Relaxed crystal structures

Sr2LaSbO6 (P21/c), relaxed in r2SCAN:
{"group": "P2_1/n", "cell": {"a": 5.908, "b": 6.054, "c": 8.442, "beta": 90.44}, "sites": [["Sr", "4e", 0.0125, 0.5445, 0.7507], ["La", "2a", 0, 0, 0], ["Sb", "2d", 0, 0, 0.5], ["O", "4e", 0.0951, 0.0367, 0.2742], ["O", "4e", 0.2282, 0.3143, 0.9535], ["O", "4e", 0.3203, 0.7712, 0.9444]]}

Pb2LuSbO6 (P21/c), relaxed in r2SCAN:
{"group": "P2_1/n", "cell": {"a": 5.881, "b": 5.803, "c": 8.21, "beta": 90.6}, "sites": [["Pb", "4e", 0.0126, 0.4929, 0.7454], ["Lu", "2a", 0, 0, 0], ["Sb", "2d", 0, 0, 0.5], ["O", "4e", 0.0655, -0.0087, 0.2635], ["O", "4e", 0.2458, 0.2794, 0.9573], ["O", "4e", 0.2866, 0.7624, 0.9653]]}

K2SbO2(PO4) (Cmcm), relaxed in r2SCAN:
{"group": "Cmcm", "cell": {"a": 11.262, "b": 9.508, "c": 5.891}, "sites": [["K", "8g", 0.1789, 0.6545, 0.25], ["Sb", "4a", 0, 0, 0], ["P", "4c", 0, 0.3088, 0.25], ["O", "8g", 0.1166, 0.9854, 0.25], ["O", "8g", 0.1153, 0.3886, 0.25], ["O", "8f", 0, 0.2106, 0.03]]}

Cs2SbO2(PO4) (Cmcm), relaxed in r2SCAN:
{"group": "Cmcm", "cell": {"a": 12.241, "b": 10.145, "c": 5.973}, "sites": [["Cs", "8g", 0.1809, 0.6506, 0.25], ["Sb", "4a", 0, 0, 0], ["P", "4c", 0, 0.29, 0.25], ["O", "8g", 0.1066, 0.9841, 0.25], ["O", "8g", 0.1051, 0.3675, 0.25], ["O", "8f", 0, 0.1974, 0.0347]]}

Cs2SbO2(AsO4) (P21/m), relaxed in r2SCAN:
{"group": "P2_1/m", "cell": {"a": 7.914, "b": 6.02, "c": 8.24, "beta": 100.14}, "sites": [["Cs", "2e", 0.1758, 0.25, 0.5636], ["Cs", "2e", 0.5117, 0.25, 0.1595], ["Sb", "2a", 0, 0, 0], ["As", "2e", 0.7256, 0.25, 0.7009], ["O", "2e", 0.1404, 0.25, 0.9356], ["O", "2e", 0.5388, 0.25, 0.7658], ["O", "2e", 0.7231, 0.25, 0.4995], ["O", "2e", 0.8742, 0.25, 0.0825], ["O", "4f", 0.1546, 0.5173, 0.223]]}

Ba2LaSbO6 (C2/m), relaxed in r2SCAN:
{"group": "C2/m", "cell": {"a": 10.554, "b": 6.095, "c": 6.152, "beta": 125.24}, "sites": [["Ba", "4i", 0.2481, 0, 0.7441], ["La", "2a", 0, 0, 0], ["Sb", "2d", 0, 0.5, 0.5], ["O", "4i", 0.2721, 0, 0.2139], ["O", "8j", 0.0311, 0.2689, 0.3045]]}

Pb2LuSbO6 (C2/m), relaxed in r2SCAN:
{"group": "C2/m", "cell": {"a": 10, "b": 5.817, "c": 5.887, "beta": 125.14}, "sites": [["Pb", "4i", 0.2466, 0, 0.7284], ["Lu", "2a", 0, 0, 0], ["Sb", "2d", 0, 0.5, 0.5], ["O", "4i", 0.2638, 0, 0.1951], ["O", "8j", 0.0431, 0.2591, 0.3082]]}

Pb2LuSbO6 (C2/c), relaxed in r2SCAN:
{"group": "C2/c", "cell": {"a": 10.123, "b": 5.827, "c": 10.107, "beta": 108.8}, "sites": [["Pb", "8f", 0.1311, 0.216, 0.628], ["Lu", "4e", 0, 0.2535, 0.25], ["Sb", "4c", 0.25, 0.25, 0], ["O", "8f", 0.1012, 0.2087, 0.0884], ["O", "8f", 0.1463, 0.0316, 0.852], ["O", "8f", 0.1533, 0.4879, 0.3807]]}

Pb2YSbO6 (C2/c), relaxed in r2SCAN:
{"group": "C2/c", "cell": {"a": 10.229, "b": 5.859, "c": 10.188, "beta": 108.61}, "sites": [["Pb", "8f", 0.1325, 0.2132, 0.6275], ["Y", "4e", 0, 0.2532, 0.25], ["Sb", "4c", 0.25, 0.25, 0], ["O", "8f", 0.1007, 0.204, 0.085], ["O", "8f", 0.1491, 0.0363, 0.85], ["O", "8f", 0.157, 0.4854, 0.3843]]}

Pb2YSbO6 (R3), relaxed in r2SCAN:
{"group": "R3", "cell": {"a": 5.894, "c": 14.54}, "sites": [["Pb", "3a", 0, 0, 0.272], ["Pb", "3a", 0, 0, 0.7712], ["Y", "3a", 0, 0, 0.002], ["Sb", "3a", 0, 0, 0.4972], ["O", "9b", 0.2399, 0.3679, 0.0768], ["O", "9b", 0.7802, 0.6596, 0.9012]]}

Ag2TaSbO6 (R-3), relaxed in r2SCAN:
{"group": "R-3", "cell": {"a": 5.506, "c": 13.657}, "sites": [["Ag", "6c", 0, 0, 0.2494], ["Ta", "3a", 0, 0, 0], ["Sb", "3b", 0, 0, 0.5], ["O", "18f", 0.0007, 0.4381, 0.2499]]}
